Relaxed structures from a DFT study of the C vacancy at the Si core of the Lomer edge dislocation in SiC (F-43m)

They can include metastable forms and reference structures, such as a clean host or a free molecule. Learned potentials proposed many of the starting structures, and made any amorphous part.

The defect in the dipole's cell (C279Si280, charge +2), relaxed in r2SCAN:
559
Lattice="15.3561 -15.482 -1.5404 15.3562 15.482 1.5401 0 0 12.3218" pbc="T T T"
Si 15.299 -13.823 0.001
C 13.91 -12.651 0
C 16.959 -12.725 -0.001
Si 15.742 -9.394 0.002
Si 18.821 -9.434 0.004
Si 12.734 -9.318 0.001
Si 9.728 -9.206 0
C 14.274 -8.262 0.001
C 17.311 -8.302 0.001
C 20.428 -8.346 0.001
C 8.188 -8.191 0.001
C 11.269 -8.204 0.001
Si 6.649 -5.163 0.001
Si 9.726 -5.163 0.001
Si 12.738 -5.076 0.001
Si 15.741 -4.996 0.002
Si 18.827 -4.948 0.002
Si 21.969 -4.875 0.001
Si 25.119 -4.875 0.001
C 8.188 -4.172 0.001
C 5.176 -4.058 0.001
C 11.199 -4.058 0.001
C 14.173 -3.915 0.003
C 17.222 -3.864 0.002
C 20.344 -3.791 0.001
C 26.743 -3.792 0.001
C 23.544 -3.692 0.001
Si 7.029 -1.046 -0.004
Si 9.346 -1.046 -0.004
Si 4.101 -0.734 0.016
Si 12.274 -0.734 0.016
Si 1.085 -0.602 0.004
Si 15.29 -0.602 0.004
Si 18.374 -0.521 0.001
Si 28.713 -0.521 0.001
Si 21.558 -0.364 0
Si 25.53 -0.364 0
C 15.061 -14.908 1.54
Si 14.068 -11.563 1.541
Si 17.116 -11.63 1.542
C 18.758 -10.56 1.539
C 15.662 -10.488 1.54
C 12.675 -10.372 1.54
Si 8.188 -7.183 1.541
Si 11.271 -7.186 1.541
Si 14.287 -7.196 1.541
Si 17.326 -7.192 1.542
Si 20.435 -7.197 1.543
Si 23.544 -7.2 1.543
C 6.641 -6.172 1.541
C 9.734 -6.172 1.541
C 12.778 -6.117 1.542
C 15.79 -6.084 1.542
C 18.869 -6.075 1.542
C 21.989 -6.035 1.541
Si 8.188 -3.172 1.541
Si 5.248 -3.023 1.542
Si 11.127 -3.023 1.543
Si 14.061 -2.839 1.547
Si 17.11 -2.765 1.543
Si 20.264 -2.667 1.541
Si 26.823 -2.667 1.541
Si 23.544 -2.535 1.541
C 6.768 -2.042 1.537
C 9.607 -2.042 1.537
C 15.478 -1.679 1.544
C 18.568 -1.615 1.541
C 28.519 -1.615 1.541
C 21.776 -1.481 1.541
C 25.311 -1.481 1.541
Si 6.209 1.444 1.534
Si 10.166 1.443 1.534
Si 3.025 1.593 1.544
Si 13.35 1.593 1.544
Si 16.433 1.659 1.541
Si 19.446 1.758 1.541
Si 27.641 1.758 1.54
Si 22.256 2.087 1.54
Si 24.831 2.087 1.54
C 8.187 2.412 1.458
C 4.768 2.659 1.536
C 11.607 2.659 1.536
C 14.772 2.757 1.539
C 17.822 2.831 1.54
C 20.703 3.05 1.54
C 26.384 3.05 1.54
C 23.544 3.324 1.54
Si 6.615 5.968 1.549
Si 9.759 5.968 1.549
Si 12.91 6.048 1.544
Si 15.989 6.088 1.542
Si 18.997 6.164 1.541
Si 22.003 6.276 1.541
C 8.188 7.115 1.539
C 11.303 7.135 1.542
C 14.42 7.179 1.541
C 17.457 7.22 1.541
C 20.462 7.278 1.541
Si 18.993 10.406 1.542
Si 12.905 10.534 1.542
Si 15.99 10.486 1.542
C 14.509 11.617 1.542
C 17.558 11.567 1.543
C 3.912 -1.777 1.553
C 12.463 -1.777 1.553
Si 15.306 -13.821 3.08
C 13.913 -12.652 3.08
C 16.965 -12.725 3.08
Si 15.745 -9.396 3.081
Si 18.825 -9.44 3.081
Si 12.735 -9.318 3.081
Si 9.728 -9.207 3.081
C 20.433 -8.355 3.081
C 14.276 -8.264 3.081
C 17.314 -8.305 3.081
C 8.188 -8.192 3.081
C 11.269 -8.205 3.081
Si 6.65 -5.16 3.081
Si 9.725 -5.16 3.081
Si 12.736 -5.074 3.082
Si 15.738 -4.994 3.083
Si 18.825 -4.948 3.081
Si 21.968 -4.876 3.081
Si 25.119 -4.876 3.081
C 8.188 -4.168 3.081
C 5.178 -4.056 3.082
C 11.197 -4.056 3.082
C 14.17 -3.912 3.085
C 17.22 -3.863 3.082
C 20.343 -3.791 3.081
C 26.744 -3.792 3.081
C 23.544 -3.692 3.081
Si 7.038 -1.035 3.08
Si 9.337 -1.035 3.08
Si 4.167 -0.68 3.083
Si 12.207 -0.68 3.083
Si 1.112 -0.588 3.082
Si 15.263 -0.588 3.082
Si 18.365 -0.518 3.081
Si 28.723 -0.518 3.081
Si 21.555 -0.364 3.081
Si 25.533 -0.364 3.08
C 5.898 0.384 3.074
C 10.476 0.384 3.074
C 2.793 0.513 3.08
C 13.582 0.513 3.08
C 16.67 0.574 3.081
C 19.766 0.673 3.081
C 27.322 0.673 3.08
C 22.726 1.07 3.08
C 24.361 1.07 3.08
Si 8.187 3.597 3.062
Si 4.9 3.767 3.083
Si 11.475 3.766 3.083
Si 14.615 3.852 3.082
Si 17.663 3.919 3.081
Si 20.612 4.101 3.081
Si 26.476 4.101 3.081
Si 23.544 4.288 3.08
C 6.595 4.785 3.074
C 9.78 4.784 3.074
C 12.973 4.922 3.08
C 16.07 4.993 3.08
C 19.056 5.11 3.081
C 22.014 5.272 3.08
C 25.073 5.272 3.08
Si 11.296 8.284 3.084
Si 14.405 8.29 3.083
Si 17.444 8.286 3.082
Si 20.46 8.296 3.081
C 9.742 9.447 3.081
C 12.862 9.406 3.082
C 15.941 9.397 3.082
C 18.954 9.365 3.082
Si 17.67 12.643 3.087
Si 14.621 12.717 3.083
C 16.253 13.802 3.084
C 15.061 -14.908 4.621
Si 14.068 -11.563 4.62
Si 17.116 -11.63 4.619
C 18.758 -10.56 4.621
C 15.662 -10.489 4.621
C 12.675 -10.372 4.621
Si 8.188 -7.183 4.621
Si 11.271 -7.186 4.621
Si 14.286 -7.196 4.62
Si 17.326 -7.192 4.619
Si 20.435 -7.198 4.618
Si 23.544 -7.2 4.618
C 6.642 -6.172 4.621
C 9.733 -6.172 4.621
C 12.777 -6.117 4.621
C 15.79 -6.085 4.62
C 18.869 -6.075 4.62
C 21.989 -6.035 4.62
Si 8.188 -3.168 4.621
Si 5.25 -3.016 4.621
Si 11.125 -3.016 4.621
Si 14.048 -2.826 4.621
Si 17.104 -2.761 4.62
Si 20.262 -2.666 4.62
Si 26.826 -2.666 4.62
Si 23.544 -2.534 4.62
C 6.769 -2.04 4.621
C 9.606 -2.04 4.621
C 3.927 -1.758 4.621
C 12.448 -1.758 4.621
C 15.469 -1.673 4.621
C 18.564 -1.613 4.621
C 28.523 -1.613 4.62
C 21.775 -1.48 4.621
C 25.313 -1.48 4.621
Si 6.231 1.44 4.621
Si 10.144 1.44 4.621
Si 3.039 1.598 4.621
Si 13.336 1.598 4.621
Si 16.426 1.661 4.621
Si 19.444 1.758 4.621
Si 27.644 1.758 4.621
Si 22.256 2.087 4.621
Si 24.832 2.087 4.621
C 8.187 2.411 4.621
C 4.778 2.657 4.621
C 11.597 2.657 4.621
C 14.766 2.757 4.621
C 17.818 2.83 4.621
C 20.702 3.05 4.621
C 26.385 3.05 4.621
C 23.544 3.324 4.621
Si 6.623 5.951 4.621
Si 9.752 5.951 4.621
Si 12.906 6.042 4.621
Si 15.987 6.086 4.621
Si 18.996 6.164 4.621
Si 22.003 6.275 4.621
C 8.188 7.11 4.621
C 11.298 7.127 4.621
C 14.417 7.176 4.621
C 17.456 7.218 4.621
C 20.462 7.277 4.621
Si 18.995 10.408 4.622
Si 12.906 10.534 4.621
Si 15.993 10.488 4.623
C 14.511 11.618 4.622
C 17.561 11.57 4.625
Si 15.299 -13.823 6.16
C 13.91 -12.651 6.161
C 16.959 -12.725 6.162
Si 15.742 -9.394 6.159
Si 18.821 -9.434 6.157
Si 12.734 -9.318 6.16
Si 9.728 -9.206 6.161
C 14.274 -8.263 6.16
C 17.311 -8.303 6.16
C 20.428 -8.347 6.16
C 8.188 -8.192 6.161
C 11.269 -8.204 6.16
Si 6.65 -5.16 6.16
Si 9.725 -5.16 6.16
Si 12.736 -5.074 6.16
Si 15.738 -4.994 6.158
Si 18.825 -4.947 6.159
Si 21.968 -4.875 6.159
Si 25.119 -4.875 6.159
C 8.188 -4.168 6.161
C 5.178 -4.056 6.159
C 11.197 -4.056 6.159
C 14.17 -3.912 6.157
C 17.22 -3.863 6.159
C 20.343 -3.791 6.16
C 26.745 -3.791 6.16
C 23.544 -3.692 6.16
Si 7.038 -1.035 6.162
Si 9.337 -1.035 6.162
Si 4.167 -0.68 6.158
Si 12.207 -0.68 6.158
Si 1.112 -0.588 6.16
Si 15.263 -0.588 6.16
Si 18.365 -0.518 6.161
Si 28.723 -0.518 6.16
Si 21.555 -0.364 6.161
Si 25.533 -0.364 6.161
C 5.898 0.384 6.167
C 10.477 0.384 6.167
C 2.793 0.513 6.161
C 13.582 0.513 6.161
C 16.67 0.574 6.161
C 19.766 0.673 6.161
C 27.322 0.673 6.161
C 22.726 1.07 6.161
C 24.361 1.07 6.161
Si 8.188 3.596 6.179
Si 4.9 3.766 6.158
Si 11.475 3.766 6.158
Si 14.615 3.852 6.16
Si 17.663 3.919 6.16
Si 20.612 4.101 6.161
Si 26.476 4.101 6.161
Si 23.544 4.288 6.161
C 6.595 4.784 6.168
C 9.78 4.784 6.168
C 12.973 4.922 6.162
C 16.07 4.993 6.161
C 19.056 5.11 6.161
C 22.014 5.271 6.161
C 25.073 5.272 6.161
Si 11.296 8.284 6.158
Si 14.405 8.289 6.16
Si 17.445 8.286 6.16
Si 20.461 8.296 6.161
C 9.742 9.447 6.16
C 12.862 9.406 6.16
C 15.941 9.397 6.16
C 18.954 9.365 6.161
Si 14.627 12.72 6.161
Si 17.683 12.656 6.161
C 16.262 13.809 6.161
C 15.046 -14.911 7.7
Si 14.064 -11.563 7.7
Si 17.106 -11.627 7.696
C 18.75 -10.552 7.701
C 15.657 -10.486 7.701
C 12.673 -10.371 7.701
Si 8.188 -7.183 7.7
Si 11.271 -7.186 7.7
Si 14.286 -7.196 7.7
Si 17.325 -7.191 7.699
Si 20.432 -7.191 7.698
Si 23.544 -7.194 7.699
C 6.641 -6.172 7.7
C 9.734 -6.172 7.7
C 12.777 -6.117 7.7
C 15.789 -6.084 7.699
C 18.867 -6.073 7.699
C 21.988 -6.032 7.7
Si 8.188 -3.172 7.701
Si 5.248 -3.023 7.699
Si 11.127 -3.023 7.699
Si 14.061 -2.839 7.695
Si 17.111 -2.765 7.699
Si 20.264 -2.667 7.7
Si 26.824 -2.667 7.7
Si 23.544 -2.535 7.7
C 6.768 -2.042 7.705
C 9.607 -2.042 7.705
C 3.912 -1.778 7.688
C 12.463 -1.778 7.688
C 15.478 -1.68 7.698
C 18.568 -1.615 7.7
C 28.519 -1.615 7.7
C 21.776 -1.481 7.701
C 25.311 -1.481 7.701
Si 6.209 1.443 7.707
Si 10.166 1.443 7.707
Si 3.025 1.593 7.697
Si 13.35 1.593 7.697
Si 16.433 1.659 7.7
Si 19.447 1.757 7.701
Si 27.641 1.758 7.701
Si 22.256 2.087 7.701
Si 24.831 2.087 7.701
C 4.768 2.659 7.706
C 11.607 2.659 7.706
C 14.772 2.757 7.702
C 17.822 2.831 7.701
C 20.703 3.05 7.701
C 26.384 3.05 7.701
C 23.544 3.324 7.701
Si 6.615 5.968 7.692
Si 9.759 5.968 7.692
Si 12.91 6.048 7.697
Si 15.989 6.088 7.7
Si 18.997 6.164 7.7
Si 22.004 6.276 7.701
C 8.188 7.115 7.702
C 11.303 7.135 7.7
C 14.42 7.179 7.7
C 17.457 7.219 7.701
C 20.463 7.278 7.701
Si 18.995 10.408 7.7
Si 12.906 10.534 7.699
Si 15.993 10.488 7.699
C 14.511 11.618 7.699
C 17.561 11.569 7.697
C 8.187 2.412 7.784
Si 15.275 -13.829 9.241
C 16.927 -12.717 9.241
C 13.899 -12.649 9.241
Si 15.741 -9.393 9.241
Si 18.819 -9.431 9.241
Si 12.734 -9.317 9.241
Si 9.728 -9.206 9.241
C 14.274 -8.262 9.241
C 17.31 -8.301 9.241
C 20.422 -8.338 9.241
C 8.188 -8.191 9.241
C 11.269 -8.204 9.241
Si 6.649 -5.163 9.241
Si 9.726 -5.163 9.241
Si 12.738 -5.076 9.24
Si 15.741 -4.996 9.24
Si 18.826 -4.948 9.241
Si 21.968 -4.874 9.241
Si 25.119 -4.874 9.241
C 8.188 -4.172 9.241
C 5.176 -4.058 9.24
C 11.199 -4.058 9.24
C 14.173 -3.915 9.239
C 17.222 -3.864 9.24
C 20.344 -3.791 9.241
C 26.744 -3.791 9.241
C 23.544 -3.692 9.241
Si 7.029 -1.046 9.246
Si 9.346 -1.046 9.246
Si 4.1 -0.734 9.226
Si 12.274 -0.734 9.226
Si 1.085 -0.603 9.237
Si 15.29 -0.602 9.237
Si 18.374 -0.521 9.241
Si 28.713 -0.521 9.24
Si 21.558 -0.364 9.241
Si 25.53 -0.364 9.241
C 5.829 0.337 9.22
C 10.546 0.337 9.22
C 2.762 0.497 9.236
C 13.613 0.497 9.236
C 16.685 0.571 9.241
C 19.772 0.672 9.241
C 27.316 0.672 9.241
C 22.727 1.07 9.241
C 24.361 1.07 9.241
Si 4.882 3.78 9.225
Si 11.493 3.78 9.225
Si 14.625 3.855 9.236
Si 17.668 3.919 9.24
Si 20.613 4.101 9.241
Si 26.474 4.102 9.241
Si 23.544 4.289 9.241
C 6.574 4.814 9.25
C 12.981 4.93 9.241
C 16.075 4.996 9.241
C 19.058 5.111 9.241
C 22.015 5.272 9.241
C 25.073 5.273 9.241
Si 11.299 8.291 9.238
Si 14.407 8.291 9.24
Si 17.445 8.286 9.24
Si 20.46 8.296 9.241
C 9.743 9.45 9.24
C 12.864 9.409 9.24
C 15.942 9.398 9.24
C 18.954 9.365 9.24
Si 17.67 12.643 9.235
Si 14.621 12.717 9.239
C 16.253 13.802 9.238
Si 8.187 3.707 9.271
C 9.801 4.813 9.25
C 15.046 -14.911 10.782
Si 14.064 -11.562 10.783
Si 17.106 -11.627 10.787
C 18.749 -10.552 10.782
C 15.657 -10.486 10.782
C 12.673 -10.371 10.782
Si 8.188 -7.183 10.782
Si 11.272 -7.186 10.782
Si 14.287 -7.196 10.782
Si 17.325 -7.191 10.783
Si 20.432 -7.191 10.784
Si 23.544 -7.194 10.783
C 6.641 -6.172 10.782
C 9.734 -6.172 10.782
C 12.778 -6.117 10.782
C 15.79 -6.084 10.782
C 18.867 -6.073 10.783
C 21.989 -6.032 10.782
Si 8.188 -3.179 10.782
Si 5.244 -3.028 10.782
Si 11.131 -3.028 10.782
Si 14.067 -2.845 10.782
Si 17.115 -2.768 10.782
Si 20.266 -2.667 10.782
Si 26.822 -2.668 10.782
Si 23.544 -2.535 10.782
C 6.767 -2.048 10.782
C 9.608 -2.048 10.782
C 3.905 -1.781 10.782
C 12.47 -1.781 10.782
C 15.482 -1.682 10.782
C 18.571 -1.616 10.782
C 28.516 -1.616 10.782
C 21.777 -1.481 10.782
C 25.31 -1.481 10.782
Si 5.754 1.25 10.782
Si 10.621 1.249 10.782
Si 2.928 1.558 10.782
Si 13.447 1.558 10.782
Si 16.457 1.653 10.782
Si 19.453 1.757 10.782
Si 27.634 1.757 10.782
Si 22.258 2.087 10.782
Si 24.83 2.087 10.782
C 4.695 2.688 10.782
C 11.68 2.688 10.782
C 14.804 2.765 10.782
C 17.832 2.832 10.782
C 20.706 3.051 10.782
C 26.381 3.051 10.782
C 23.544 3.325 10.782
Si 6.604 5.988 10.782
Si 9.771 5.988 10.782
Si 12.912 6.051 10.782
Si 15.99 6.089 10.782
Si 18.998 6.165 10.782
Si 22.004 6.276 10.781
C 8.188 7.122 10.782
C 11.309 7.144 10.782
C 14.421 7.18 10.781
C 17.458 7.22 10.781
C 20.463 7.278 10.781
Si 18.993 10.406 10.781
Si 12.905 10.534 10.781
Si 15.991 10.486 10.78
C 14.509 11.618 10.781
C 17.558 11.567 10.779
C 5.829 0.338 12.343
C 10.546 0.337 12.343
C 2.762 0.497 12.327
C 13.613 0.497 12.327
C 16.685 0.571 12.323
C 19.772 0.672 12.322
C 27.316 0.672 12.322
C 22.727 1.07 12.322
C 24.361 1.07 12.322
Si 8.187 3.707 12.292
Si 4.882 3.78 12.339
Si 11.493 3.78 12.339
Si 14.625 3.855 12.327
Si 17.668 3.919 12.323
Si 20.613 4.102 12.322
Si 26.474 4.102 12.322
Si 23.544 4.289 12.322
C 6.573 4.814 12.313
C 9.801 4.814 12.313
C 12.981 4.93 12.322
C 16.075 4.996 12.322
C 19.058 5.111 12.322
C 22.015 5.273 12.322
C 25.073 5.273 12.322
Si 11.299 8.291 12.325
Si 14.406 8.291 12.323
Si 17.444 8.286 12.322
Si 20.46 8.296 12.322
C 9.743 9.45 12.323
C 12.864 9.409 12.323
C 15.941 9.398 12.322
C 18.953 9.365 12.322
Si 17.664 12.637 12.322
Si 14.617 12.714 12.322
C 16.249 13.8 12.322
